Relaxed point defects in Si2ON2 (Cmc21)

Each is one defect in a periodic cell, named by the atoms that it adds and removes. Nearby atoms may have rearranged, and its site needn't be the most stable one. Unless it was free, the lattice is the bulk crystal's, which may come from another functional.

P in place of one Si atom (N64O32PSi63, atomic moments summing to 0.6 μB), relaxed in r2SCAN:
160
Lattice="-8.8851 0 9.7122 8.8851 0 9.7122 -8.8851 11.0029 0" pbc="T T T"
Si -2.891 3.59 0.016
N -6.421 7.603 0.74
Si -1.581 4.677 2.436
Si -6.034 7.437 2.41
Si -7.361 10.19 2.397
Si -2.892 1.93 2.454
O -4.461 7.115 2.662
O -8.915 9.824 2.672
N -6.404 8.955 3.149
N -1.973 0.676 3.2
N 1.931 0.666 3.18
N -2.506 3.44 3.195
N -6.952 6.187 3.168
Si -6.015 3.564 4.845
Si -7.314 6.32 4.846
Si -6.021 9.078 4.831
Si -1.572 0.827 4.862
Si 1.573 0.811 4.855
Si -2.868 3.587 4.867
Si -1.574 6.337 4.86
Si -11.761 9.076 4.87
O 0.004 1.142 5.1
O -4.446 3.899 5.102
O -8.886 6.644 5.102
O -4.449 9.408 5.089
N -6.365 2.042 5.59
N 2.517 2.042 5.604
N -2.469 2.085 5.617
N -6.948 4.803 5.595
N -1.949 4.832 5.621
N -6.379 7.561 5.59
N -2.489 7.583 5.619
N -10.84 10.323 5.621
N -6.951 10.302 5.604
Si -5.964 1.891 7.258
Si -2.821 1.94 7.288
Si 2.894 1.899 7.28
Si -7.316 4.648 7.268
Si 1.579 4.649 7.273
Si -1.565 4.686 7.291
Si -11.753 7.422 7.293
Si -6.015 7.409 7.268
Si -2.862 7.438 7.29
Si -10.463 10.172 7.292
Si -7.318 10.159 7.278
Si -1.54 10.192 7.321
O 4.469 1.57 7.543
O -4.389 1.652 7.516
O -8.89 4.341 7.526
O 0.005 4.343 7.523
O -4.437 7.112 7.524
O -8.891 9.837 7.53
N -6.729 0.573 8.031
N -1.924 0.683 8.045
N 1.954 0.664 8.033
N -6.407 3.388 8.017
N 2.509 3.412 8.029
N -10.824 6.187 8.049
N -6.934 6.157 8.024
N -1.943 6.193 8.045
N 1.945 6.158 8.03
N -11.404 8.94 8.048
N -6.403 8.911 8.028
N -2.474 3.444 8.056
N -2.482 8.945 8.055
Si -1.563 0.825 9.72
Si 1.58 0.813 9.706
P -7.461 0.88 9.663
Si -6.048 3.532 9.686
Si -2.879 3.566 9.72
Si 2.862 3.575 9.706
Si -10.466 6.335 9.723
Si -7.318 6.302 9.697
Si -1.586 6.324 9.721
Si 1.563 6.331 9.699
Si -14.925 9.111 9.679
Si -11.78 9.091 9.72
Si -6.035 9.054 9.701
Si -2.892 9.066 9.721
Si 7.299 0.828 9.812
O -4.466 9.377 9.941
O 0.01 1.141 9.961
O -4.471 3.818 9.955
O 4.424 3.928 9.962
O -8.887 6.64 9.957
O -0.011 6.641 9.956
O -13.356 9.433 9.964
O -8.96 1.08 10.442
N -6.448 2.003 10.439
N -6.956 4.784 10.448
N -15.898 10.386 10.4
N -2.48 2.066 10.479
N 2.504 2.059 10.458
N 6.331 2.078 10.487
N -10.842 4.827 10.479
N -1.98 4.821 10.481
N 1.934 4.82 10.457
N -6.394 7.541 10.455
N -11.396 7.58 10.473
N -2.509 7.562 10.476
N -10.841 10.323 10.476
N -6.95 10.301 10.458
N -2.008 10.309 10.494
Si -6.034 1.888 12.124
Si -2.874 1.914 12.145
Si 2.857 1.918 12.136
Si -7.32 4.649 12.127
Si -1.588 4.667 12.149
Si 1.561 4.674 12.13
Si -11.768 7.432 12.148
Si -6.021 7.402 12.128
Si -2.879 7.416 12.149
Si -10.464 10.173 12.149
Si -7.319 10.159 12.131
Si -1.602 10.168 12.155
O -4.454 1.581 12.342
O 4.424 1.601 12.414
O -8.894 4.345 12.385
O -0.012 4.346 12.375
O -4.451 7.078 12.382
O -8.892 9.842 12.385
N -1.953 0.677 12.914
N 1.934 0.67 12.88
N -6.391 3.404 12.875
N -2.506 3.421 12.909
N 2.486 3.431 12.885
N -10.841 6.189 12.901
N -6.944 6.157 12.88
N -1.953 6.176 12.906
N -11.388 8.938 12.911
N -6.39 8.914 12.878
N -2.517 8.922 12.911
Si -1.567 0.83 14.585
Si 1.577 0.807 14.556
Si -6.015 3.553 14.554
Si -2.868 3.569 14.585
Si -7.312 6.304 14.554
Si -1.576 6.326 14.577
Si -11.754 9.094 14.587
Si -6.016 9.05 14.55
O 0.009 1.147 14.816
O -4.445 3.883 14.809
O -8.881 6.645 14.805
O -4.451 9.39 14.819
N -6.946 4.792 15.308
N -1.954 4.82 15.335
N -6.375 7.537 15.307
N -2.492 7.57 15.336
N -6.953 10.287 15.289
N -2.479 2.07 15.356
N -10.83 10.334 15.36
Si -2.839 1.919 17.035
Si -1.577 4.676 17.008
Si -6.006 7.385 16.981
Si -7.265 10.146 16.971
O -4.435 7.067 17.238
O -8.847 9.885 17.257
N -6.383 8.885 17.728
N -1.864 0.71 17.816
N -2.505 3.442 17.772

S in place of one N atom (N31O16SSi32, charge -1), loosely relaxed in r2SCAN:
80
Lattice="8.8851 -5.5014 0 -8.8851 -5.5014 0 0 -5.5014 -9.7122" pbc="T T T"
Si -2.93 -12.912 -9.695
O 4.429 -12.526 -9.667
Si -7.287 -10.222 -9.678
Si 1.571 -10.241 -9.685
Si 7.324 -10.131 -9.695
Si 2.788 -7.463 -9.668
O 0.022 -15.315 -9.485
O -4.509 -12.681 -9.473
O 0 -9.941 -9.449
N 2.568 -14.455 -9.004
N -2.043 -11.64 -8.952
N -2.375 -8.842 -8.985
N -2.489 -14.397 -8.928
N 1.929 -11.758 -8.937
N -6.962 -11.702 -8.897
N 6.914 -11.622 -8.92
N 2.448 -8.986 -8.918
Si -5.664 -8.94 -7.416
Si 1.499 -11.936 -7.278
Si -1.677 -11.782 -7.281
Si 5.969 -9.049 -7.264
Si -2.683 -8.863 -7.308
O -4.202 -8.281 -7.335
Si -1.465 -6.22 -7.26
Si 2.8 -9.136 -7.243
O -0.101 -12.124 -7.065
O 0.103 -6.405 -7.138
Si 1.74 -6.179 -7.088
O 4.401 -9.408 -7.045
S -5.056 -10.809 -6.812
N 2.3 -13.266 -6.516
N -2.588 -13.024 -6.507
N 1.947 -10.449 -6.51
N -2.006 -10.25 -6.533
N 6.912 -10.257 -6.492
N 2.357 -7.699 -6.432
N -2.108 -7.534 -6.39
Si 1.487 -4.846 -4.968
Si -1.607 -10.146 -4.856
Si -6.073 -7.574 -4.875
Si -2.851 -7.408 -4.854
Si 1.56 -10.29 -4.843
Si 2.798 -7.54 -4.791
Si 5.946 -7.409 -4.826
O -4.474 -7.206 -4.769
Si -1.617 -4.65 -4.815
O -0.014 -9.933 -4.624
O 4.372 -7.221 -4.506
O -0.047 -4.409 -4.531
N 1.938 -11.8 -4.09
N -2.029 -11.642 -4.101
N -6.442 -9.073 -4.114
N 2.474 -9.066 -4.064
N -2.488 -8.903 -4.065
N 6.38 -8.895 -4.073
N 1.886 -6.294 -4.055
N -2.072 -6.125 -4.038
Si 2.843 -9.156 -2.401
Si -2.908 -9.066 -2.41
Si -7.327 -6.401 -2.416
Si 1.504 -6.391 -2.412
Si -1.643 -6.306 -2.4
Si 7.284 -6.291 -2.439
Si 2.815 -3.663 -2.439
Si -2.885 -3.542 -2.408
O -0.035 -12.135 -2.218
O -4.476 -9.423 -2.194
O -0.079 -6.666 -2.159
O 4.434 -9.388 -2.148
N -1.96 -10.291 -1.654
N 2.401 -7.653 -1.682
N -2.565 -7.551 -1.652
N 6.395 -7.536 -1.68
N -1.967 -4.789 -1.655
N 1.962 -10.413 -1.644
N -6.467 -7.665 -1.642
N 1.936 -4.906 -1.64
Si 2.863 -7.439 -0.055
Si -1.578 -4.659 0
Si -2.866 -1.854 -0.015

S in place of one N atom (N31O16SSi32, charge -3), loosely relaxed in r2SCAN:
80
Lattice="8.8851 -5.5014 0 -8.8851 -5.5014 0 0 -5.5014 -9.7122" pbc="T T T"
Si -2.879 -12.968 -9.708
Si 2.951 -12.902 -9.665
Si -1.577 -10.209 -9.692
Si 1.588 -10.159 -9.677
Si 2.805 -7.357 -9.617
O -4.45 -12.625 -9.482
O 4.528 -12.471 -9.51
Si -7.385 -10.065 -9.49
O -0.008 -9.883 -9.434
N -2.49 -14.482 -8.968
N 7.016 -11.703 -8.98
N -2.527 -8.964 -8.959
N -1.944 -11.726 -8.945
N 1.994 -11.652 -8.915
N -6.18 -8.896 -8.942
N 2.47 -8.906 -8.907
N -6.962 -11.64 -8.778
S 0.373 -14.982 -7.624
Si -1.552 -11.846 -7.274
Si 6.057 -9.155 -7.288
Si -2.972 -9.121 -7.28
Si -1.588 -6.426 -7.29
Si 1.623 -11.765 -7.238
Si 2.881 -9.043 -7.244
O 4.465 -9.388 -7.08
Si -6.167 -9.053 -7.118
O -0.116 -7.048 -7.056
O 0.028 -11.972 -6.987
O -4.51 -9.451 -7.001
Si 1.391 -6.306 -7.044
N -2.397 -13.152 -6.533
N 2.585 -12.916 -6.475
N -2.013 -10.355 -6.529
N 1.971 -10.265 -6.466
N -2.612 -7.609 -6.537
N 2.527 -7.587 -6.462
N -2.069 -4.965 -6.475
Si 1.731 -4.787 -5.262
Si -1.601 -10.19 -4.869
Si 6.114 -7.518 -4.864
Si -2.911 -7.436 -4.854
Si -1.459 -4.768 -4.881
Si 1.57 -10.136 -4.802
Si -6.038 -7.392 -4.782
Si 2.926 -7.447 -4.813
O 0.119 -4.496 -4.742
O -0.032 -9.836 -4.627
O 4.541 -7.289 -4.612
O -4.445 -7.056 -4.503
N -1.926 -11.718 -4.125
N -2.552 -8.97 -4.108
N 6.56 -8.993 -4.09
N -6.468 -8.878 -4.08
N -1.9 -6.254 -4.093
N 2.184 -6.115 -4.066
N 1.959 -11.617 -4.019
N 2.463 -8.911 -4.005
Si 1.677 -6.287 -2.453
Si -2.953 -9.098 -2.437
Si -1.504 -6.395 -2.43
Si 7.298 -6.329 -2.443
Si -2.782 -3.627 -2.443
Si 2.76 -3.51 -2.433
O 4.52 -9.37 -2.261
Si 2.91 -9.077 -2.337
O 0.085 -6.666 -2.255
Si -7.288 -6.227 -2.33
O -0.006 -12.015 -2.197
O -4.53 -9.271 -2.171
N -2.185 -10.418 -1.687
N -2.445 -7.621 -1.661
N 6.488 -7.639 -1.673
N -1.913 -4.89 -1.659
N -6.495 -7.546 -1.575
N 2.566 -7.53 -1.631
N 1.933 -4.792 -1.632
N 2.126 -10.331 -1.516
O -0.031 -9.831 -0.47
Si 7.326 -4.688 -0.076
Si -2.82 -1.929 -0.015

S in place of one N atom (N31O16SSi32, charge -2, atomic moments summing to 0.5 μB), loosely relaxed in r2SCAN:
80
Lattice="8.8851 -5.5014 0 -8.8851 -5.5014 0 0 -5.5014 -9.7122" pbc="T T T"
Si -2.871 -12.98 -9.705
Si 2.965 -12.872 -9.689
Si -1.587 -10.217 -9.691
Si 1.572 -10.145 -9.674
Si -7.348 -10.069 -9.568
Si 2.823 -7.361 -9.642
O -4.442 -12.636 -9.481
O 4.538 -12.463 -9.506
O -0.021 -9.875 -9.423
N -2.477 -14.493 -8.956
N 2.688 -14.376 -8.988
N 7.038 -11.72 -8.969
N -2.547 -8.978 -8.956
N -1.943 -11.736 -8.946
N 2.001 -11.639 -8.925
N 2.459 -8.889 -8.913
N -6.94 -11.623 -8.823
S -8.389 -9.532 -7.514
Si -1.557 -11.853 -7.276
Si 1.62 -11.75 -7.251
Si 6.042 -9.151 -7.281
Si -2.994 -9.139 -7.282
Si -1.593 -6.432 -7.274
Si -6.179 -9.037 -7.2
Si 2.863 -9.004 -7.248
O 4.447 -9.36 -7.064
Si 1.42 -6.221 -7.106
O 0.029 -12.003 -7.01
O -4.553 -9.463 -7.012
O -0.084 -6.948 -6.984
N -2.395 -13.157 -6.53
N 2.566 -12.938 -6.492
N -2.03 -10.366 -6.528
N 1.961 -10.247 -6.482
N -2.609 -7.626 -6.537
N 2.514 -7.523 -6.474
N -2.044 -4.951 -6.486
Si 1.75 -4.758 -5.071
Si -1.606 -10.2 -4.869
Si -2.911 -7.453 -4.85
Si 6.112 -7.518 -4.863
Si -1.475 -4.778 -4.869
Si 1.561 -10.13 -4.815
Si -6.037 -7.385 -4.805
Si 2.928 -7.435 -4.821
O 0.111 -4.544 -4.688
O -0.037 -9.836 -4.635
O 4.538 -7.27 -4.616
O -4.451 -7.077 -4.518
N -1.919 -11.727 -4.122
N -2.558 -8.983 -4.106
N 6.551 -8.997 -4.089
N -6.462 -8.88 -4.082
N -1.917 -6.263 -4.089
N 1.953 -11.622 -4.044
N 2.465 -8.906 -4.029
N 2.169 -6.135 -4.032
Si -2.95 -9.114 -2.436
Si 2.918 -9.064 -2.364
Si -1.519 -6.406 -2.424
Si 1.651 -6.298 -2.423
Si 7.303 -6.343 -2.442
Si -7.289 -6.234 -2.356
Si -2.782 -3.633 -2.439
Si 2.77 -3.52 -2.419
O 4.518 -9.373 -2.265
O 0.001 -12.018 -2.188
O -4.53 -9.305 -2.179
O 0.069 -6.686 -2.237
N -2.171 -10.427 -1.684
N -2.453 -7.638 -1.66
N 6.495 -7.649 -1.666
N -1.92 -4.9 -1.657
N 2.11 -10.32 -1.56
N -6.472 -7.541 -1.6
N 2.574 -7.524 -1.643
N 1.912 -4.786 -1.632
O -0.031 -9.821 -0.394
Si 7.317 -4.703 -0.077
Si -2.812 -1.938 -0.01

S in place of one N atom (N31O16SSi32, atomic moments summing to 0.5 μB), loosely relaxed in r2SCAN:
80
Lattice="8.8851 -5.5014 0 -8.8851 -5.5014 0 0 -5.5014 -9.7122" pbc="T T T"
Si -2.834 -12.922 -9.684
Si 7.331 -10.166 -9.707
O 0.029 -15.351 -9.517
O -4.41 -12.59 -9.459
O 4.486 -12.611 -9.499
O 0.053 -9.872 -9.492
N 2.574 -14.444 -9.01
N -6.949 -11.704 -9.007
N 2.013 -11.679 -8.973
N -2.373 -8.9 -8.956
N 2.53 -8.919 -8.965
N -2.454 -14.427 -8.921
N -1.896 -11.682 -8.94
N 6.906 -11.643 -8.941
Si 1.386 -6.496 -7.412
Si -1.481 -11.849 -7.273
Si 1.662 -11.84 -7.3
Si -5.839 -9.12 -7.321
Si -2.718 -9.089 -7.29
Si 6.051 -9.077 -7.251
Si 2.888 -9.049 -7.288
Si -1.631 -6.37 -7.275
O -0.13 -7.03 -7.227
O 0.092 -12.214 -7.054
O -4.263 -9.457 -7.12
O 4.461 -9.326 -7.012
S 0.935 -4.517 -6.706
N 2.654 -13.045 -6.574
N -2.43 -13.074 -6.505
N 6.909 -10.367 -6.462
N -1.798 -10.324 -6.523
N 1.967 -10.302 -6.546
N -2.536 -7.579 -6.492
N 2.454 -7.523 -6.548
Si 1.617 -10.169 -4.866
Si -5.994 -7.444 -4.882
Si 2.849 -7.37 -4.877
Si 5.993 -7.402 -4.853
Si -1.51 -10.191 -4.837
Si -2.878 -7.469 -4.824
Si -1.673 -4.687 -4.766
O 4.421 -7.006 -4.674
Si 1.358 -4.618 -4.653
O 0.054 -9.858 -4.553
O -4.439 -7.185 -4.512
O -0.172 -4.317 -4.19
N -1.924 -11.698 -4.094
N 1.982 -11.687 -4.13
N -2.451 -8.964 -4.086
N -6.443 -8.929 -4.097
N 2.539 -8.905 -4.128
N 6.258 -8.932 -4.093
N -1.985 -6.218 -4.061
N 1.883 -6.164 -4.108
Si -7.282 -6.328 -2.455
Si -2.842 -9.098 -2.42
Si 2.882 -9.066 -2.446
Si -1.576 -6.343 -2.399
Si 1.569 -6.33 -2.412
Si 7.343 -6.339 -2.425
Si -2.885 -3.576 -2.4
Si 2.896 -3.575 -2.438
O 0.033 -12.164 -2.201
O -4.423 -9.419 -2.217
O 4.436 -9.392 -2.124
O 0.001 -6.65 -2.148
N -1.93 -10.337 -1.663
N 1.96 -10.316 -1.711
N -6.346 -7.563 -1.694
N 2.515 -7.557 -1.696
N 6.426 -7.576 -1.669
N -1.959 -4.829 -1.659
N 1.977 -4.818 -1.683
N -2.475 -7.597 -1.643
Si 2.917 -7.43 -0.024
Si -7.273 -4.661 -0.032
Si -1.522 -4.676 -0.004
Si 1.624 -4.676 -0.007
Si -2.826 -1.917 0
Si 2.912 -1.918 -0.025

S in place of one N atom (N63O32SSi64, charge +1), relaxed in r2SCAN:
160
Lattice="-8.8851 0 9.7122 8.8851 0 9.7122 -8.8851 11.0029 0" pbc="T T T"
N -6.383 7.588 0.74
Si -7.449 9.932 2.272
Si -2.837 1.91 2.435
Si -1.549 4.659 2.43
Si -5.989 7.413 2.408
O -8.986 9.573 2.561
O -4.427 7.101 2.672
S 1.367 0.951 3.009
N -1.884 0.66 3.203
N -2.47 3.416 3.193
N -6.945 6.202 3.16
N -6.39 8.945 3.157
Si -6.015 3.601 4.833
Si -7.322 6.354 4.832
Si -6.024 9.105 4.841
Si -1.637 0.809 4.91
Si -2.886 3.583 4.855
Si -1.583 6.325 4.858
Si 1.451 0.886 5.119
O -4.45 3.951 5.079
O -8.893 6.682 5.083
O -4.453 9.437 5.062
O -0.108 1.173 5.399
N -6.376 2.084 5.582
N -2.585 2.055 5.603
N 2.498 2.111 5.631
N -6.956 4.841 5.575
N -1.942 4.81 5.611
N -6.392 7.598 5.589
N -2.52 7.568 5.6
N -10.851 10.287 5.62
N -6.962 10.334 5.622
Si -7.323 4.702 7.245
Si -6.016 1.944 7.253
Si -2.892 1.921 7.291
Si 2.902 1.95 7.311
Si -1.567 4.668 7.282
Si 1.575 4.686 7.273
Si -11.762 7.409 7.285
Si -6.013 7.438 7.263
Si -2.873 7.419 7.277
Si -10.468 10.162 7.293
Si -7.318 10.17 7.312
Si -1.567 10.166 7.28
O 4.462 1.593 7.533
O 0.008 4.341 7.519
O -8.881 4.353 7.521
O -4.448 7.101 7.518
O -8.889 9.853 7.546
O -4.46 1.607 7.557
N -6.949 0.699 7.999
N -1.963 0.674 8.037
N 1.941 0.703 8.023
N -2.49 3.425 8.038
N -6.37 3.474 7.978
N 2.522 3.46 8.037
N -10.834 6.173 8.039
N -6.956 6.209 8.009
N -1.944 6.18 8.034
N 1.933 6.2 8.022
N -11.383 8.916 8.042
N -6.374 8.944 8.031
N -2.5 8.929 8.033
Si -5.993 3.643 9.632
Si -7.298 0.842 9.664
Si -1.571 0.827 9.704
Si 7.323 0.825 9.709
Si 1.573 0.852 9.706
Si -11.738 3.577 9.719
Si -2.854 3.587 9.708
Si 2.887 3.6 9.713
Si -10.456 6.324 9.709
Si -1.572 6.336 9.707
Si 1.567 6.342 9.696
Si -7.32 6.357 9.682
Si -14.867 9.073 9.659
Si -11.741 9.074 9.713
Si -6.014 9.093 9.706
Si -2.879 9.078 9.702
O -8.866 1.148 9.948
O 0 1.174 9.942
O -4.428 3.942 9.943
O -8.888 6.671 9.945
O 4.461 3.909 9.967
O -0.001 6.676 9.953
O -13.313 9.415 9.952
O -4.446 9.415 9.951
N -6.324 2.107 10.369
N -6.935 4.845 10.431
N -6.394 7.587 10.45
N -15.84 10.3 10.397
N -6.944 10.339 10.447
N -2.502 2.069 10.463
N 2.518 2.082 10.454
N 6.414 2.068 10.475
N -10.806 4.813 10.471
N -1.927 4.822 10.465
N 1.948 4.837 10.454
N -11.381 7.563 10.467
N -2.511 7.568 10.464
N -10.815 10.318 10.462
N -1.973 10.33 10.465
Si -5.873 2.117 12.005
Si -2.832 1.915 12.139
Si 2.897 1.931 12.128
Si -7.307 4.727 12.107
Si -1.566 4.675 12.138
Si 1.576 4.682 12.126
Si -11.734 7.416 12.14
Si -6.027 7.443 12.123
Si -2.903 7.403 12.133
Si -1.642 10.126 12.134
Si -10.441 10.167 12.135
Si -7.302 10.192 12.124
O -4.426 1.56 12.391
O 4.471 1.587 12.384
O -8.855 4.32 12.38
O 0.007 4.353 12.387
O -4.47 7.054 12.367
O -8.869 9.853 12.38
N -1.931 0.673 12.894
N 1.952 0.7 12.875
N -2.497 3.428 12.891
N 2.518 3.447 12.87
N -6.278 3.541 12.851
N -10.814 6.169 12.893
N -6.989 6.229 12.872
N -1.953 6.181 12.89
N -11.37 8.929 12.889
N -2.593 8.925 12.897
N -6.366 8.958 12.875
Si 1.576 0.843 14.546
Si -1.562 0.821 14.568
Si -5.989 3.618 14.561
Si -2.848 3.573 14.572
Si -7.334 6.347 14.553
Si -1.577 6.329 14.562
Si -11.759 9.082 14.558
Si -6.027 9.09 14.555
Si -2.909 9.058 14.58
O 0.005 1.164 14.803
O -4.421 3.894 14.837
O -8.9 6.659 14.829
O -4.465 9.409 14.849
N -2.49 2.06 15.321
N -6.941 4.834 15.303
N -1.926 4.815 15.318
N -6.396 7.576 15.3
N -2.518 7.552 15.321
N -10.826 10.315 15.32
N -6.955 10.331 15.298
Si -2.848 1.919 16.997
Si -1.569 4.669 16.995
Si -6.015 7.426 16.968
Si -7.315 10.182 16.969
O -4.451 7.085 17.235
O -8.879 9.839 17.237
N -1.928 0.675 17.749
N -6.364 8.946 17.71
N -2.487 3.426 17.756

As in place of one Si atom (AsN32O16Si31, charge -1), loosely relaxed in r2SCAN:
80
Lattice="8.8851 -5.5014 0 -8.8851 -5.5014 0 0 -5.5014 -9.7122" pbc="T T T"
Si -2.995 -12.866 -9.683
Si -1.561 -10.171 -9.686
Si -2.866 -7.421 -9.699
O 4.423 -12.668 -9.605
O -4.557 -12.467 -9.499
Si 7.211 -10.101 -9.513
O 0.028 -9.906 -9.473
N 2.507 -14.497 -8.998
N 1.955 -11.749 -9.01
N 2.517 -8.968 -9.015
N 1.755 -6.243 -9.041
N -1.999 -11.666 -8.931
N 6.79 -11.655 -8.881
N -2.458 -8.916 -8.925
N 6.135 -8.885 -8.923
O -0.313 -15.274 -8.708
Si 1.474 -6.339 -7.356
Si 1.581 -11.888 -7.338
Si -1.571 -11.821 -7.271
Si -6.018 -9.156 -7.347
Si -2.864 -9.078 -7.259
Si 2.819 -9.086 -7.329
Si 5.931 -9.029 -7.223
Si -1.643 -6.292 -7.243
O -0.001 -12.174 -7.08
O -4.434 -9.451 -7.064
O -0.08 -6.642 -6.978
O 4.371 -9.345 -6.933
N 2.511 -13.137 -6.595
N -6.934 -10.379 -6.569
N 1.928 -10.365 -6.602
N 2.422 -7.582 -6.593
N -2.492 -13.034 -6.487
N -1.92 -10.306 -6.494
N 6.82 -10.305 -6.474
N -2.527 -7.574 -6.487
Si 1.618 -10.236 -4.914
Si -6.013 -7.522 -4.926
Si 2.879 -7.464 -4.933
Si 1.576 -4.753 -4.904
Si -1.525 -10.137 -4.824
Si -2.871 -7.418 -4.817
Si 6.044 -7.36 -4.811
Si -1.585 -4.651 -4.847
O 4.445 -7.079 -4.658
O 0.009 -4.408 -4.656
O 0.06 -9.851 -4.616
O -4.459 -7.178 -4.596
N 1.915 -11.795 -4.236
N -6.358 -9.033 -4.154
N 2.602 -9.005 -4.205
N 6.505 -8.848 -4.072
N 1.919 -6.268 -4.144
N -2.009 -6.135 -4.064
N -1.94 -11.612 -4.023
N -2.412 -8.891 -4.036
Si 3.005 -9.147 -2.526
Si -7.164 -6.376 -2.531
Si 1.545 -6.425 -2.473
Si 2.898 -3.683 -2.474
Si -2.831 -9.067 -2.367
Si -1.61 -6.311 -2.403
Si 7.42 -6.229 -2.352
Si -2.722 -3.48 -2.408
O 0.121 -11.993 -2.207
O -4.401 -9.485 -2.226
O 4.588 -9.139 -2.225
O -0.042 -6.684 -2.215
N -6.448 -5.043 -1.848
N -6.414 -7.706 -1.737
N 2.417 -7.7 -1.731
N 1.972 -4.925 -1.716
N -2.566 -7.523 -1.635
N 6.574 -7.519 -1.606
N -1.913 -4.79 -1.649
N -1.86 -10.241 -1.544
As 1.246 -10.079 -0.206
Si 2.849 -7.513 -0.073
Si 2.782 -1.911 -0.066
Si 1.601 -4.731 -0.043

As in place of one Si atom (AsN32O16Si31, charge -3), loosely relaxed in r2SCAN:
80
Lattice="8.8851 -5.5014 0 -8.8851 -5.5014 0 0 -5.5014 -9.7122" pbc="T T T"
Si -2.91 -12.999 -9.71
Si -1.656 -10.202 -9.7
Si 7.526 -10.309 -9.593
O -4.495 -12.631 -9.494
O -0.061 -9.902 -9.487
N -2.479 -14.493 -8.991
N -7.112 -11.653 -9.024
N -1.989 -11.729 -8.959
N 1.978 -11.665 -8.98
N -2.611 -8.975 -8.963
N 2.41 -8.882 -8.996
N -1.894 -6.345 -8.988
N -5.717 -8.796 -8.906
O 8.443 -10.256 -8.06
Si -1.355 -6.153 -7.357
Si -1.548 -11.857 -7.3
Si 1.62 -11.828 -7.31
Si 6.018 -9.117 -7.311
Si -5.823 -9.029 -7.304
Si 2.837 -9.011 -7.337
Si 1.537 -6.226 -7.324
O 4.41 -9.321 -7.152
Si -2.816 -9.035 -7.24
O 0.036 -12.163 -7.091
O 0.082 -6.759 -6.772
O -4.323 -9.389 -6.709
N -6.838 -10.263 -6.554
N -1.874 -10.336 -6.556
N 1.947 -10.282 -6.567
N 2.54 -7.492 -6.591
N -2.458 -13.106 -6.536
N 2.541 -13.037 -6.526
N -2.365 -7.544 -6.548
N 6.676 -10.412 -6.417
Si -1.555 -10.192 -4.871
Si 1.601 -10.156 -4.886
Si -5.975 -7.416 -4.878
Si -2.809 -7.437 -4.908
Si 2.87 -7.389 -4.91
Si 6.029 -7.447 -4.872
Si -1.621 -4.709 -4.859
Si 1.579 -4.645 -4.916
O -0.022 -4.37 -4.719
O 0.021 -9.889 -4.617
O -4.395 -7.132 -4.618
O 4.455 -7.107 -4.647
N 1.991 -11.669 -4.158
N -1.96 -11.697 -4.123
N -6.423 -8.903 -4.107
N -2.456 -8.948 -4.101
N 2.493 -8.89 -4.141
N 6.392 -8.944 -4.09
N -1.937 -6.206 -4.065
N 1.962 -6.148 -4.116
Si -7.343 -6.318 -2.5
Si -2.85 -9.138 -2.421
Si 2.817 -9.071 -2.431
Si -1.588 -6.364 -2.409
Si 7.295 -6.352 -2.437
Si 1.586 -6.32 -2.438
Si -2.899 -3.609 -2.437
Si 2.853 -3.552 -2.442
O -0.014 -12.251 -2.333
O -4.458 -9.384 -2.234
O 4.404 -9.418 -2.242
O 0.003 -6.636 -2.185
N 1.826 -10.307 -1.824
N -1.971 -10.381 -1.663
N -2.497 -7.613 -1.667
N 2.493 -7.556 -1.678
N 6.42 -7.639 -1.697
N -6.406 -7.537 -1.712
N -2.006 -4.864 -1.662
N 1.919 -4.793 -1.688
As 0.962 -9.984 -0.103
O 4.52 -6.732 -0.055
Si 3.017 -7.385 0
Si 1.536 -4.669 -0.01
Si -2.899 -1.928 -0.036
Si 2.775 -1.841 -0.028

As in place of one Si atom (AsN32O16Si31, charge -2, atomic moments summing to 0.6 μB), loosely relaxed in r2SCAN:
80
Lattice="8.8851 -5.5014 0 -8.8851 -5.5014 0 0 -5.5014 -9.7122" pbc="T T T"
Si -2.899 -12.961 -9.701
Si -1.622 -10.187 -9.704
O 4.441 -12.46 -9.617
Si 7.473 -10.262 -9.562
O -4.481 -12.604 -9.478
O -0.036 -9.867 -9.492
N -2.481 -14.452 -8.966
N 6.906 -11.785 -8.972
N -7.078 -11.672 -9.025
N -1.97 -11.703 -8.953
N 1.938 -11.679 -8.992
N -2.577 -8.967 -8.968
N -6.142 -8.912 -8.954
N 2.445 -8.9 -9.004
O 8.466 -10.25 -8.142
Si -1.382 -6.161 -7.354
Si -1.562 -11.829 -7.287
Si 1.595 -11.828 -7.314
Si -5.927 -9.064 -7.312
Si 6.013 -9.082 -7.285
Si -2.817 -9.018 -7.257
Si 2.848 -9.03 -7.339
Si 1.532 -6.271 -7.322
O 0.017 -12.15 -7.065
O 4.416 -9.337 -7.125
O -4.371 -9.353 -6.89
O 0.06 -6.771 -6.817
N 2.525 -13.054 -6.553
N 1.949 -10.296 -6.578
N 2.534 -7.515 -6.59
N -2.473 -13.069 -6.52
N -6.866 -10.305 -6.546
N -1.904 -10.312 -6.536
N -2.383 -7.529 -6.544
N 6.736 -10.369 -6.426
Si -1.546 -10.166 -4.858
Si 1.608 -10.171 -4.897
Si -5.969 -7.435 -4.898
Si -2.805 -7.413 -4.898
Si 2.88 -7.4 -4.911
Si 6.032 -7.411 -4.85
Si 1.582 -4.666 -4.901
Si -1.603 -4.679 -4.848
O -0.005 -4.357 -4.689
O 0.036 -9.877 -4.617
O -4.398 -7.131 -4.64
O 4.454 -7.084 -4.631
N 1.985 -11.695 -4.177
N 2.526 -8.917 -4.159
N -1.954 -11.661 -4.09
N -6.383 -8.931 -4.122
N -2.439 -8.919 -4.088
N 6.416 -8.909 -4.082
N -1.942 -6.174 -4.065
N 1.949 -6.175 -4.122
Si 2.862 -9.082 -2.464
Si -7.299 -6.35 -2.513
Si 1.572 -6.332 -2.45
Si 2.892 -3.583 -2.453
Si -2.822 -9.104 -2.407
Si -1.59 -6.335 -2.409
Si 7.33 -6.319 -2.41
Si -2.864 -3.568 -2.43
O 0.018 -12.228 -2.299
O -4.419 -9.422 -2.221
O 4.444 -9.372 -2.22
O -0.006 -6.632 -2.179
N 1.95 -10.355 -1.823
N -6.374 -7.571 -1.721
N -2.503 -7.577 -1.658
N 2.462 -7.587 -1.695
N 6.414 -7.583 -1.679
N -1.977 -4.828 -1.664
N 1.944 -4.815 -1.7
N -1.892 -10.323 -1.628
As 1.061 -10.083 -0.147
Si 2.894 -7.436 -0.016
Si 1.548 -4.669 -0.027
Si -2.905 -1.938 -0.017
Si 2.81 -1.866 -0.038
